Relaxed crystal structures

YBeSiO4(OH) (P21/c), relaxed in r2SCAN:
{"group": "P2_1/c", "cell": {"a": 4.723, "b": 7.612, "c": 9.874, "beta": 89.44}, "sites": [["Y", "4e", 0.0016, 0.11, 0.3342], ["Si", "4e", 0.4831, 0.2761, 0.08], ["Be", "4e", 0.5655, 0.4166, 0.3365], ["O", "4e", 0.2405, 0.413, 0.0328], ["O", "4e", 0.6764, 0.2866, 0.4515], ["O", "4e", 0.7013, 0.3476, 0.1953], ["O", "4e", 0.3127, 0.1115, 0.1492], ["O", "4e", 0.2155, 0.4136, 0.3306], ["H", "4e", 0.1453, 0.4629, 0.4148]]}

Y2Si2O7 (Pnma), relaxed in r2SCAN:
{"group": "Pnma", "cell": {"a": 13.68, "b": 8.154, "c": 5.032}, "sites": [["Y", "8d", 0.1255, 0.5096, 0.3394], ["Si", "4c", 0.3188, 0.25, 0.3777], ["Si", "4c", 0.5405, 0.25, 0.6246], ["O", "8d", 0.2672, 0.4142, 0.4884], ["O", "4c", 0.3448, 0.25, 0.0663], ["O", "4c", 0.4203, 0.25, 0.5608], ["O", "8d", 0.5476, 0.4188, 0.7913], ["O", "4c", 0.6005, 0.25, 0.3482]]}

YSiO2N (C2/c), relaxed in r2SCAN:
{"group": "C2/c", "cell": {"a": 12.129, "b": 7.032, "c": 9.919, "beta": 113.25}, "sites": [["Y", "8f", 0.0892, 0.2374, 0.4984], ["Y", "4c", 0.25, 0.25, 0], ["Si", "8f", 0.1217, 0.4591, 0.2441], ["Si", "4e", 0, 0.8272, 0.25], ["O", "8f", 0.1261, 0.4019, 0.0859], ["O", "8f", 0.2305, 0.4011, 0.4004], ["O", "8f", 0.0544, 0.9431, 0.4055], ["N", "8f", 0.1177, 0.7004, 0.2458], ["N", "4e", 0, 0.3453, 0.25]]}

YMgSiO4F (C2/c), relaxed in r2SCAN:
{"group": "C2/c", "cell": {"a": 6.467, "b": 8.829, "c": 6.801, "beta": 112.6}, "sites": [["Y", "4e", 0, 0.1577, 0.25], ["Mg", "4b", 0, 0.5, 0], ["Si", "4e", 0, 0.8214, 0.25], ["F", "4e", 0, 0.4094, 0.25], ["O", "8f", 0.1713, 0.062, 0.9244], ["O", "8f", 0.381, 0.2177, 0.3758]]}

LaMgSiO4F (C2/c), relaxed in r2SCAN:
{"group": "C2/c", "cell": {"a": 6.617, "b": 9.093, "c": 6.931, "beta": 111.03}, "sites": [["La", "4e", 0, 0.1563, 0.25], ["Mg", "4b", 0, 0.5, 0], ["Si", "4e", 0, 0.8145, 0.25], ["F", "4e", 0, 0.4214, 0.25], ["O", "8f", 0.1716, 0.0744, 0.9171], ["O", "8f", 0.3901, 0.2124, 0.3804]]}
